Relaxed structures: I41/amd HfSiO4(100) on I-42d CdSnP2(101)

2 cells of HfSiO4(100) on 2 of CdSnP2(101), with [001] along [010]; the film is strained by −0.9% and −1.0% in the plane and +0.7% along its normal. The learned potential PET-MAD placed the film on the substrate, for up to three pairs of terminations. DFT then relaxed up to 6 Å on each side of the interface, with the rest of the substrate held and the rest of the film rigid, and the same atoms of each slab alone.

The interface (20 Cd, 24 Hf, 96 O, 40 P, 24 Si and 20 Sn atoms), relaxed in r2SCAN+rVV10:
224
Lattice="5.9115 0 0 0 12.987 0 0 0 60.48" pbc="T T F"
P 1.097 8.113 6.867
Cd 2.901 6.565 7.322
Cd 2.492 9.853 8.109
P 1.277 12.086 8.298
P 4.625 5.204 8.403
Sn 0.013 7.31 8.99
P 1.445 2.951 9.411
Sn 2.622 0.808 9.485
P 4.441 9.287 9.66
Sn 2.991 4.752 10.306
Sn 5.848 11.264 10.288
P 4.498 0.296 10.994
P 1.492 6.703 10.956
Cd 0.086 2.338 11.568
Cd 2.928 8.699 11.659
P 4.399 4.187 12.306
P 1.413 10.689 12.27
Cd 0 6.143 12.947
Cd 2.956 12.637 12.947
P 1.478 1.631 13.646
P 4.434 8.124 13.646
Sn 2.956 3.569 14.262
Sn 0 10.063 14.262
P 1.524 5.529 14.92
P 4.48 12.022 14.92
Sn 0 0.995 15.578
Sn 2.956 7.489 15.578
P 4.434 2.934 16.195
P 1.478 9.427 16.195
Cd 0 4.915 16.894
Cd 2.956 11.408 16.894
P 1.431 0.381 17.552
P 4.387 6.874 17.552
Cd 2.956 2.341 18.21
Cd 0 8.834 18.21
P 1.478 4.321 18.91
P 4.434 10.815 18.91
Sn 2.956 6.26 19.526
Sn 0 12.753 19.526
P 4.48 1.726 20.184
P 1.524 8.22 20.184
Sn 0 3.686 20.842
Sn 2.956 10.179 20.842
P 4.434 5.625 21.459
P 1.478 12.118 21.459
Cd 2.956 1.112 22.158
Cd 0 7.605 22.158
P 1.431 3.072 22.816
P 4.387 9.565 22.816
Cd 2.956 5.031 23.474
Cd 0 11.525 23.474
P 4.434 0.519 24.173
P 1.478 7.012 24.173
Sn 0 2.457 24.79
Sn 2.956 8.951 24.79
P 4.48 4.417 25.448
P 1.524 10.911 25.448
Sn 0 6.377 26.105
Sn 2.956 12.87 26.105
P 1.478 1.822 26.722
P 4.434 8.315 26.722
Cd 2.956 3.803 27.421
Cd 0 10.296 27.421
P 1.453 5.79 28.046
P 4.346 12.221 28.118
Cd 0.005 1.168 28.711
Cd 3.044 7.649 28.829
P 4.51 3.197 29.345
P 1.527 9.678 29.425
Sn 0.022 5.196 30.02
Sn 2.916 11.67 30.143
P 1.452 0.623 30.752
P 4.395 6.99 30.988
Sn 5.597 9.13 30.977
Sn 2.927 2.65 31.219
P 1.777 4.801 31.772
P 4.236 10.855 32.149
Cd 5.631 0.015 32.546
Cd 0.134 3.526 33.078
P 4.114 1.987 33.291
O 1.183 2.205 34.745
O 0.288 5.345 34.719
O 1.311 8.674 34.684
O 0.337 11.992 34.67
O 2.641 6.598 35.749
O 2.657 0.106 35.776
O 2.654 4.247 35.76
Si 1.504 5.416 35.781
O 4.896 7.487 35.756
Si 0.129 8.666 35.766
O 4.905 9.851 35.764
O 2.649 10.741 35.763
Si 1.515 11.924 35.771
Si 0.111 2.167 35.946
Hf 3.034 2.172 35.862
Hf 2.987 8.673 35.924
O 4.935 0.964 36.015
O 4.926 3.372 36.027
Hf 4.524 5.42 35.989
Hf 4.534 11.914 35.96
O 0.564 5.465 37.128
O 1.102 8.66 37.107
O 0.553 11.869 37.102
O 1.177 2.159 37.167
O 3.451 2.168 37.98
O 4.129 5.452 37.988
O 3.439 8.661 37.962
O 4.135 11.879 37.976
O 2.005 0.116 39.195
O 5.598 0.957 39.196
Hf 1.588 2.167 39.199
Si 4.525 2.168 39.186
O 5.598 3.379 39.194
O 2.004 4.219 39.202
Hf 0.128 5.413 39.197
Si 3.069 5.426 39.216
O 2 6.632 39.217
O 5.586 7.457 39.19
Hf 1.546 8.663 39.187
Si 4.512 8.663 39.187
O 5.587 9.869 39.188
O 2.002 10.694 39.203
Hf 0.131 11.912 39.188
Si 3.076 11.899 39.206
O 3.472 2.169 40.415
O 4.137 5.415 40.415
O 3.472 8.662 40.415
O 4.137 11.908 40.415
O 1.181 2.167 41.274
O 0.516 5.416 41.274
O 1.181 8.661 41.274
O 0.516 11.909 41.274
O 2.659 0.119 42.495
O 4.949 0.973 42.495
Si 0.122 2.168 42.495
Hf 3.071 2.168 42.495
O 4.951 3.365 42.494
O 2.658 4.218 42.495
Si 1.575 5.415 42.495
Hf 4.538 5.415 42.495
O 2.659 6.612 42.495
O 4.949 7.466 42.495
Si 0.122 8.662 42.495
Hf 3.071 8.662 42.495
O 4.951 9.858 42.494
O 2.658 10.711 42.495
Si 1.575 11.909 42.495
Hf 4.538 11.909 42.495
O 1.181 2.168 43.716
O 0.516 5.416 43.716
O 1.181 8.661 43.716
O 0.516 11.909 43.716
O 3.472 2.169 44.575
O 4.137 5.414 44.574
O 3.472 8.663 44.575
O 4.137 11.908 44.574
O 1.995 0.118 45.795
O 5.614 0.971 45.795
Hf 1.582 2.168 45.795
Si 4.531 2.169 45.795
O 5.614 3.365 45.795
O 1.994 4.219 45.796
Hf 0.115 5.415 45.795
Si 3.078 5.415 45.795
O 1.995 6.612 45.795
O 5.614 7.465 45.795
Hf 1.582 8.662 45.795
Si 4.531 8.662 45.795
O 5.614 9.859 45.795
O 1.994 10.713 45.796
Hf 0.115 11.909 45.795
Si 3.078 11.908 45.795
O 3.472 2.169 47.016
O 4.137 5.415 47.016
O 3.472 8.662 47.016
O 4.137 11.908 47.016
O 1.181 2.167 47.875
O 0.516 5.416 47.875
O 1.181 8.661 47.875
O 0.516 11.909 47.875
O 2.64 0.128 49.09
O 4.968 0.962 49.09
Si 0.128 2.167 49.092
Hf 3.091 2.169 49.104
O 4.968 3.374 49.088
O 2.64 4.208 49.089
Si 1.569 5.414 49.093
Hf 4.517 5.415 49.104
O 2.64 6.622 49.09
O 4.968 7.455 49.09
Si 0.128 8.661 49.092
Hf 3.091 8.662 49.104
O 4.968 9.867 49.088
O 2.64 10.702 49.089
Si 1.569 11.908 49.093
Hf 4.517 11.909 49.104
O 1.196 2.169 50.312
O 0.5 5.414 50.312
O 1.196 8.662 50.312
O 0.5 11.907 50.312
O 3.536 2.169 51.165
O 4.072 5.413 51.165
O 3.536 8.662 51.165
O 4.072 11.907 51.165
Hf 1.644 2.167 52.336
Hf 0.051 5.414 52.336
Hf 1.644 8.661 52.336
Hf 0.051 11.908 52.336
O 1.968 0.096 52.522
O 5.641 0.992 52.524
Si 4.494 2.167 52.52
O 5.64 3.344 52.525
O 1.967 4.238 52.525
Si 3.113 5.413 52.52
O 1.968 6.589 52.522
O 5.641 7.486 52.524
Si 4.494 8.661 52.52
O 5.64 9.837 52.525
O 1.967 10.732 52.525
Si 3.113 11.907 52.52
O 3.303 2.167 53.584
O 4.304 5.416 53.585
O 3.303 8.661 53.584
O 4.304 11.909 53.585

The strained slab of I41/amd HfSiO4(100) alone (24 Hf, 96 O and 24 Si atoms), relaxed in r2SCAN+rVV10:
144
Lattice="5.9115 0 0 0 12.987 0 0 0 32" pbc="T T F"
O 2.93 2.594 6.567
O 1.916 5.84 6.567
O 2.93 9.087 6.567
O 1.916 12.334 6.567
O 4.261 0.52 7.626
O 0.585 1.42 7.626
Si 1.733 2.594 7.627
O 0.585 3.767 7.626
O 4.261 4.667 7.626
Si 3.113 5.84 7.627
O 4.261 7.014 7.626
O 0.585 7.913 7.626
Si 1.733 9.087 7.627
O 0.585 10.261 7.626
O 4.261 11.16 7.626
Si 3.113 12.334 7.627
Hf 4.591 2.594 7.807
Hf 0.255 5.84 7.807
Hf 4.591 9.087 7.807
Hf 0.255 12.334 7.807
O 2.69 2.593 8.982
O 2.156 5.841 8.982
O 2.69 9.087 8.981
O 2.156 12.334 8.982
O 5.027 2.594 9.834
O 5.73 5.841 9.834
O 5.027 9.087 9.834
O 5.73 12.334 9.834
Hf 3.135 2.594 11.044
Hf 1.711 5.841 11.044
Hf 3.135 9.087 11.044
Hf 1.711 12.334 11.044
O 3.587 0.555 11.053
O 1.259 1.386 11.053
Si 0.188 2.594 11.053
O 1.259 3.802 11.053
O 3.587 4.633 11.053
Si 4.658 5.841 11.054
O 3.587 7.048 11.053
O 1.259 7.88 11.053
Si 0.188 9.088 11.053
O 1.259 10.295 11.053
O 3.587 11.126 11.053
Si 4.658 12.334 11.054
O 5.046 2.595 12.27
O 5.712 5.84 12.271
O 5.046 9.088 12.27
O 5.712 12.334 12.271
O 2.756 2.593 13.129
O 2.091 5.842 13.129
O 2.756 9.087 13.129
O 2.091 12.335 13.129
Si 1.697 2.594 14.35
Hf 4.646 2.594 14.35
O 0.614 3.791 14.35
O 4.232 4.643 14.35
Hf 0.201 5.841 14.35
Si 1.697 9.087 14.35
Hf 4.646 9.088 14.35
O 0.614 10.284 14.35
O 4.232 11.137 14.35
Hf 0.201 12.334 14.35
O 4.233 0.544 14.35
O 0.612 1.398 14.35
Si 3.15 5.841 14.35
O 4.233 7.038 14.35
O 0.612 7.892 14.35
Si 3.15 12.335 14.35
O 2.756 2.594 15.571
O 2.091 5.841 15.571
O 2.756 9.087 15.571
O 2.091 12.335 15.571
O 5.046 2.595 16.43
O 5.711 5.84 16.429
O 5.046 9.088 16.43
O 5.711 12.333 16.429
O 3.57 0.544 17.65
O 3.57 7.037 17.65
O 1.276 1.397 17.65
Si 0.194 2.594 17.651
Hf 3.157 2.594 17.65
O 1.277 3.791 17.651
O 3.568 4.645 17.651
Hf 1.69 5.841 17.65
Si 4.653 5.841 17.65
O 1.276 7.89 17.65
Si 0.194 9.088 17.651
Hf 3.157 9.088 17.65
O 1.277 10.285 17.651
O 3.568 11.139 17.651
Hf 1.69 12.334 17.65
Si 4.653 12.334 17.65
O 5.046 2.595 18.871
O 5.712 5.84 18.872
O 5.046 9.088 18.871
O 5.712 12.334 18.872
O 2.756 2.593 19.73
O 2.091 5.842 19.73
O 2.756 9.087 19.73
O 2.091 12.335 19.73
O 4.215 0.554 20.945
O 0.631 1.387 20.945
Si 1.702 2.593 20.947
O 0.631 3.799 20.943
O 4.215 4.634 20.945
Si 3.144 5.84 20.948
O 4.215 7.047 20.945
O 0.631 7.881 20.945
Si 1.702 9.086 20.947
O 0.631 10.293 20.943
O 4.215 11.127 20.945
Si 3.144 12.334 20.948
Hf 4.666 2.594 20.959
Hf 0.18 5.841 20.959
Hf 4.666 9.088 20.959
Hf 0.18 12.334 20.959
O 2.77 2.595 22.167
O 2.074 5.84 22.167
O 2.77 9.088 22.167
O 2.074 12.333 22.167
O 5.111 2.594 23.02
O 5.647 5.839 23.02
O 5.111 9.088 23.02
O 5.647 12.332 23.02
Hf 3.218 2.593 24.191
Hf 1.626 5.84 24.192
Hf 3.218 9.087 24.191
Hf 1.626 12.333 24.192
O 3.542 0.521 24.377
O 1.304 1.418 24.379
Si 0.157 2.593 24.375
O 1.303 3.769 24.38
O 3.541 4.664 24.38
Si 4.688 5.839 24.375
O 3.542 7.015 24.377
O 1.304 7.911 24.379
Si 0.157 9.086 24.375
O 1.303 10.263 24.38
O 3.541 11.158 24.38
Si 4.688 12.332 24.375
O 4.878 2.593 25.439
O 5.878 5.841 25.44
O 4.878 9.086 25.439
O 5.878 12.335 25.44

The interface (20 Cd, 24 Hf, 96 O, 40 P, 24 Si and 20 Sn atoms), relaxed in r2SCAN+rVV10:
224
Lattice="5.9115 0 0 0 12.987 0 0 0 60.48" pbc="T T F"
P 2.355 7.151 7.318
Cd 2.759 9.719 8.087
P 1.536 12.006 8.128
Cd 5.034 3.222 8.231
P 3.956 5.86 8.248
Sn 3.137 1.017 8.757
Sn 0.231 7.298 8.925
P 1.375 2.85 9.537
P 4.79 9.378 9.557
Sn 0.167 11.456 10.189
Sn 2.785 4.839 10.339
P 4.396 0.248 10.864
P 1.484 6.83 11.035
Cd 3.107 8.804 11.506
Cd 5.879 2.18 11.604
P 4.369 4.184 12.208
P 1.477 10.684 12.23
Cd 0 6.143 12.897
Cd 2.956 12.637 12.897
P 1.478 1.631 13.596
P 4.434 8.124 13.596
Sn 2.956 3.569 14.212
Sn 0 10.063 14.212
P 1.524 5.529 14.87
P 4.48 12.022 14.87
Sn 0 0.995 15.528
Sn 2.956 7.489 15.528
P 4.434 2.934 16.145
P 1.478 9.427 16.145
Cd 0 4.915 16.844
Cd 2.956 11.408 16.844
P 1.431 0.381 17.502
P 4.387 6.874 17.502
Cd 2.956 2.341 18.16
Cd 0 8.834 18.16
P 1.478 4.321 18.859
P 4.434 10.815 18.859
Sn 2.956 6.26 19.476
Sn 0 12.753 19.476
P 4.48 1.726 20.134
P 1.524 8.22 20.134
Sn 0 3.686 20.792
Sn 2.956 10.179 20.792
P 4.434 5.625 21.408
P 1.478 12.118 21.408
Cd 2.956 1.112 22.108
Cd 0 7.605 22.108
P 1.431 3.072 22.766
P 4.387 9.565 22.766
Cd 2.956 5.031 23.424
Cd 0 11.525 23.424
P 4.434 0.519 24.123
P 1.478 7.012 24.123
Sn 0 2.457 24.74
Sn 2.956 8.951 24.74
P 4.48 4.417 25.397
P 1.524 10.911 25.397
Sn 0 6.377 26.055
Sn 2.956 12.87 26.055
P 1.478 1.822 26.672
P 4.434 8.315 26.672
Cd 2.956 3.803 27.371
Cd 0 10.296 27.371
P 4.466 12.26 28.023
P 1.384 5.748 28.115
Cd 0.077 1.228 28.732
Cd 2.984 7.696 28.702
P 4.347 3.163 29.303
P 1.533 9.708 29.325
Sn 5.756 5.062 30.03
Sn 3.192 11.461 30.057
P 1.882 0.563 30.533
P 4.423 7.133 30.79
Sn 3.043 2.623 31.396
Sn 0.276 8.942 31.398
P 0.867 3.974 32.15
P 4.599 10.839 32.131
Cd 0.063 12.967 32.087
Cd 2.478 7.534 32.477
P 5.279 2.455 32.735
O 1.991 6.001 34.237
O 2.78 2.532 34.259
O 2.863 8.988 34.276
O 1.859 12.343 34.254
O 4.221 0.501 35.306
O 4.244 4.67 35.3
Si 3.062 12.329 35.324
Si 1.687 2.578 35.421
Hf 4.58 2.586 35.396
O 0.617 3.808 35.448
Si 3.133 5.861 35.361
O 4.28 7.026 35.359
O 0.567 7.91 35.396
Si 1.7 9.083 35.388
O 0.569 10.265 35.358
O 4.186 11.132 35.402
O 0.565 1.4 35.513
Hf 0.235 5.826 35.509
Hf 4.602 9.105 35.52
Hf 0.189 12.343 35.52
O 2.72 2.602 36.69
O 2.145 5.834 36.669
O 2.696 9.101 36.69
O 2.116 12.33 36.675
O 5.024 2.611 37.522
O 5.721 5.849 37.525
O 5.026 9.09 37.535
O 5.708 12.313 37.54
O 1.257 1.39 38.746
Si 0.181 2.599 38.735
Hf 3.152 2.595 38.732
O 3.585 7.054 38.746
O 1.257 7.878 38.748
Hf 1.7 12.345 38.74
O 3.577 0.55 38.754
O 1.26 3.806 38.751
O 3.581 4.645 38.757
Hf 1.71 5.832 38.75
Si 4.656 5.845 38.754
Si 0.189 9.088 38.755
Hf 3.133 9.093 38.757
O 1.257 10.294 38.755
O 3.576 11.124 38.764
Si 4.646 12.331 38.763
O 5.046 2.596 39.969
O 5.711 5.842 39.97
O 5.046 9.09 39.969
O 5.711 12.336 39.97
O 2.755 2.595 40.828
O 2.09 5.843 40.828
O 2.755 9.088 40.828
O 2.09 12.337 40.828
O 4.233 0.546 42.049
O 0.612 1.4 42.049
Si 1.697 2.596 42.049
Hf 4.645 2.596 42.049
O 0.614 3.792 42.049
O 4.232 4.645 42.049
Hf 0.201 5.843 42.049
Si 3.149 5.843 42.049
O 4.233 7.04 42.049
O 0.612 7.894 42.049
Si 1.697 9.089 42.049
Hf 4.645 9.089 42.049
O 0.614 10.286 42.049
O 4.232 11.139 42.049
Hf 0.201 12.336 42.049
Si 3.149 12.336 42.049
O 2.755 2.595 43.27
O 2.09 5.843 43.27
O 2.755 9.089 43.27
O 2.09 12.337 43.27
O 5.046 2.597 44.129
O 5.711 5.842 44.128
O 5.046 9.09 44.129
O 5.711 12.335 44.128
O 3.569 0.546 45.349
O 1.276 1.399 45.349
Si 0.193 2.596 45.35
Hf 3.156 2.596 45.35
O 1.277 3.793 45.35
O 3.568 4.647 45.35
Hf 1.689 5.843 45.35
Si 4.652 5.842 45.35
O 3.569 7.039 45.349
O 1.276 7.892 45.349
Si 0.193 9.089 45.35
Hf 3.156 9.089 45.35
O 1.277 10.286 45.35
O 3.568 11.14 45.35
Hf 1.689 12.336 45.35
Si 4.652 12.336 45.35
O 5.046 2.596 46.57
O 5.711 5.842 46.571
O 5.046 9.09 46.57
O 5.711 12.336 46.571
O 2.755 2.595 47.429
O 2.09 5.843 47.429
O 2.755 9.088 47.429
O 2.09 12.337 47.429
O 4.214 0.555 48.645
O 0.63 1.389 48.644
Si 1.702 2.595 48.646
O 0.631 3.801 48.642
O 4.214 4.636 48.644
Si 3.143 5.842 48.647
O 4.214 7.049 48.645
O 0.63 7.882 48.644
Si 1.702 9.088 48.646
O 0.631 10.295 48.642
O 4.214 11.129 48.644
Si 3.143 12.335 48.647
Hf 4.665 2.596 48.658
Hf 0.18 5.843 48.658
Hf 4.665 9.09 48.658
Hf 0.18 12.336 48.658
O 2.77 2.596 49.867
O 2.074 5.841 49.866
O 2.77 9.09 49.867
O 2.074 12.335 49.866
O 5.11 2.596 50.719
O 5.647 5.841 50.719
O 5.11 9.09 50.719
O 5.647 12.334 50.719
Hf 3.218 2.595 51.89
Hf 1.625 5.841 51.891
Hf 3.218 9.088 51.89
Hf 1.625 12.335 51.891
O 3.542 0.523 52.076
O 1.303 1.42 52.078
Si 0.157 2.595 52.074
O 1.302 3.771 52.079
O 3.541 4.666 52.079
Si 4.687 5.84 52.074
O 3.542 7.016 52.076
O 1.303 7.913 52.078
Si 0.157 9.088 52.074
O 1.302 10.265 52.079
O 3.541 11.159 52.079
Si 4.687 12.334 52.074
O 4.877 2.595 53.138
O 5.878 5.843 53.139
O 4.877 9.088 53.138
O 5.878 12.337 53.139
